Relaxed point defects in ZrSnO4 (Cmmm)

Each is one defect in a periodic cell, named by the atoms that it adds and removes. Nearby atoms may have rearranged, and its site needn't be the most stable one. Unless it was free, the lattice is the bulk crystal's, which may come from another functional.

One interstitial Al atom (AlO48Sn12Zr12, charge +3), loosely relaxed in r2SCAN:
73
Lattice="6.7989 -6.8659 0 6.7989 6.8659 0 6.7989 0 9.654" pbc="T T T"
O 6.867 -4.779 0.012
Zr 3.391 -3.4 0.022
Zr 10.131 -3.37 0.003
O 6.812 -2.154 -0.001
O 3.398 -1.314 0.024
Zr 6.88 -0.057 0.004
O 10.141 1.351 0.011
O 6.811 4.752 0.023
Zr 6.82 6.839 0.023
Sn 6.783 -3.476 1.631
O 8.851 -3.406 1.605
O 1.36 -0.021 1.61
Sn 3.429 0.048 1.583
O 5.499 0.025 1.555
O 8.16 -0.02 1.606
Sn 10.228 0.048 1.632
O 4.712 3.414 1.556
Sn 6.782 3.391 1.584
O 8.851 3.459 1.611
O 4.712 -3.453 1.661
O 12.298 0.025 1.66
O 10.141 -5.515 3.204
Zr 10.19 -3.401 3.193
O 13.611 -2.154 3.217
O 6.811 -2.115 3.193
O 10.198 -1.314 3.192
Zr 13.679 -0.058 3.213
Zr 6.818 -0.027 3.191
O 6.868 2.088 3.205
Zr 10.131 3.496 3.213
O 10.198 5.593 3.218
O 10.109 1.371 3.261
O 13.701 2.068 3.261
O 12.222 0.014 4.726
O 11.586 3.423 4.729
O 11.532 -3.461 4.803
Sn 6.859 -3.395 4.792
O 8.887 -3.4 4.847
O 5.478 0.034 4.803
O 8.122 -0.025 4.847
Sn 10.15 -0.034 4.79
Sn 3.452 0.078 4.793
Sn 6.758 3.362 4.795
O 14.937 -0.305 5.078
O 8.869 3.742 5.078
O 10.193 -5.541 6.435
Zr 10.233 -3.416 6.435
O 6.734 -2.12 6.435
O 13.54 -2.099 6.436
Al 15.301 -1.708 6.435
O 10.276 -1.307 6.435
Zr 6.775 -0.012 6.435
Zr 13.229 0.178 6.436
O 10.317 1.277 6.435
O 6.817 2.114 6.435
O 13.5 2.159 6.436
Zr 10.57 3.263 6.435
O 10.266 5.54 6.435
O 15.668 -3.123 7.793
O 14.937 -0.304 7.792
O 8.122 -0.025 8.022
O 15.686 3.465 8.023
O 11.532 -3.462 8.066
Sn 13.557 -3.504 8.077
Sn 10.15 -0.034 8.081
O 12.222 0.015 8.144
O 19.075 0.034 8.067
Sn 17.05 0.078 8.076
O 11.586 3.424 8.141
Sn 13.658 3.471 8.079
O 10.108 1.371 9.609
O 13.7 2.068 9.609
O 16.996 -1.273 9.652

One interstitial Al atom (AlO48Sn12Zr12, charge +1), loosely relaxed in r2SCAN:
73
Lattice="6.7989 -6.8659 0 6.7989 6.8659 0 6.7989 0 9.654" pbc="T T T"
O 6.765 -4.788 0.001
O 10.301 -1.437 0.011
Zr 6.695 -0.061 0.011
Zr 0.071 -0.019 0.024
O 3.436 1.297 0.005
Zr 10.082 -3.546 0.068
Zr 3.414 -3.336 0.066
O 10.167 1.518 0.382
Sn 6.76 -3.451 1.616
O 8.81 -3.463 1.617
O 4.729 -3.327 1.633
O 8.11 -0.08 1.554
Sn 10.207 -0.07 1.596
O 12.292 -0.06 1.586
O 1.357 -0.008 1.624
Sn 3.393 -0.028 1.64
O 5.422 -0.047 1.637
O 4.697 3.385 1.595
Sn 6.762 3.418 1.595
O 8.819 3.523 1.625
O 10.182 -5.571 3.203
Zr 10.174 -3.486 3.221
O 6.774 -2.13 3.213
O 13.571 -2.13 3.201
O 10.177 -1.362 3.182
Zr 6.805 -0.031 3.194
Zr 13.606 -0.031 3.22
O 10.178 1.295 3.215
O 6.773 2.085 3.201
O 13.573 2.085 3.213
Zr 10.173 3.382 3.191
O 10.175 5.504 3.232
O 8.82 -3.344 4.788
O 11.527 -3.326 4.781
O 5.493 -0.061 4.829
O 8.153 -0.006 4.791
Sn 10.191 -0.03 4.777
O 12.221 -0.043 4.779
Sn 6.76 3.414 4.798
O 8.81 3.403 4.798
O 11.496 3.385 4.816
Sn 13.561 3.418 4.818
Sn 10.207 6.795 4.819
O 14.908 -0.082 4.862
O 10.167 -5.349 6.035
Zr 10.212 -3.339 6.349
Zr 10.083 3.319 6.347
O 13.563 -2.157 6.435
O 10.123 -1.298 6.419
Zr 13.495 -0.061 6.406
Zr 6.868 -0.02 6.392
O 10.238 1.295 6.414
O 6.764 2.078 6.413
O 13.491 2.08 6.423
O 10.307 5.426 6.4
O 6.863 -2.156 6.461
O 11.486 -3.482 8.035
Sn 13.557 -3.48 8.034
O 15.636 -3.501 8.034
Al 17.872 -1.324 8.033
O 12.17 -0.09 8.035
Sn 10.175 0.006 8.036
O 8.171 0.068 8.034
O 14.698 0.078 8.035
Sn 16.579 0.881 8.036
O 15.697 3.061 8.035
Sn 13.61 3.356 8.035
O 11.492 3.744 8.036
O 12.42 6.644 8.036
O 13.567 -2.157 9.633
O 13.493 2.079 9.646
O 13.662 4.711 9.608
O 10.124 -1.297 9.651

One interstitial Al atom (AlO48Sn12Zr12, charge +2, atomic moments summing to 0.8 μB), loosely relaxed in r2SCAN:
73
Lattice="6.7989 -6.8659 0 6.7989 6.8659 0 6.7989 0 9.654" pbc="T T T"
O 6.773 -4.78 0.005
Zr 6.691 -0.067 0.019
Zr 0.065 0 0.025
O 3.425 1.305 0.008
Zr 10.062 -3.541 0.063
Zr 3.429 -3.308 0.069
O 10.209 1.461 0.273
O 8.122 -0.078 1.548
Sn 6.758 -3.454 1.624
O 8.808 -3.451 1.622
O 4.721 -3.365 1.627
Sn 10.213 -0.079 1.586
O 12.288 -0.066 1.588
O 1.355 -0.002 1.616
Sn 3.393 -0.016 1.647
O 5.425 -0.046 1.636
O 4.683 3.407 1.584
Sn 6.755 3.421 1.588
O 8.825 3.489 1.596
O 10.183 -5.57 3.227
Zr 10.166 -3.482 3.221
O 6.775 -2.131 3.22
O 13.573 -2.131 3.195
O 10.173 -1.363 3.187
Zr 6.812 -0.028 3.197
Zr 13.612 -0.028 3.217
O 10.181 1.296 3.19
O 6.77 2.086 3.193
O 13.569 2.087 3.222
Zr 10.165 3.385 3.193
O 10.171 5.503 3.227
O 8.825 -3.376 4.818
O 11.519 -3.364 4.788
O 5.489 -0.067 4.826
O 8.153 -0.001 4.798
Sn 10.191 -0.018 4.769
O 12.225 -0.045 4.779
Sn 6.756 3.412 4.79
O 8.807 3.414 4.794
O 11.481 3.406 4.828
Sn 13.554 3.421 4.827
Sn 10.213 6.786 4.828
O 14.92 -0.078 4.867
O 10.208 -5.406 6.143
Zr 10.227 -3.309 6.348
O 13.549 -2.158 6.43
O 10.132 -1.288 6.427
Zr 13.492 -0.068 6.397
Zr 6.863 -0.001 6.39
O 10.226 1.304 6.409
O 6.771 2.086 6.41
O 13.508 2.071 6.42
Zr 10.063 3.325 6.352
O 6.831 -2.147 6.485
O 10.291 5.47 6.474
O 11.484 -3.48 8.035
Sn 13.554 -3.476 8.035
O 15.629 -3.501 8.034
O 12.184 -0.067 8.035
Sn 10.174 0.025 8.036
O 14.749 0.044 8.035
O 8.157 0.053 8.034
Sn 16.542 0.899 8.035
O 15.712 3.025 8.035
Sn 13.626 3.331 8.036
O 11.505 3.691 8.035
Al 11.174 5.468 8.033
O 12.34 6.747 8.035
O 13.551 -2.158 9.638
O 17.086 -1.394 9.591
O 10.134 -1.288 9.643
O 13.509 2.07 9.649
O 13.63 4.719 9.585
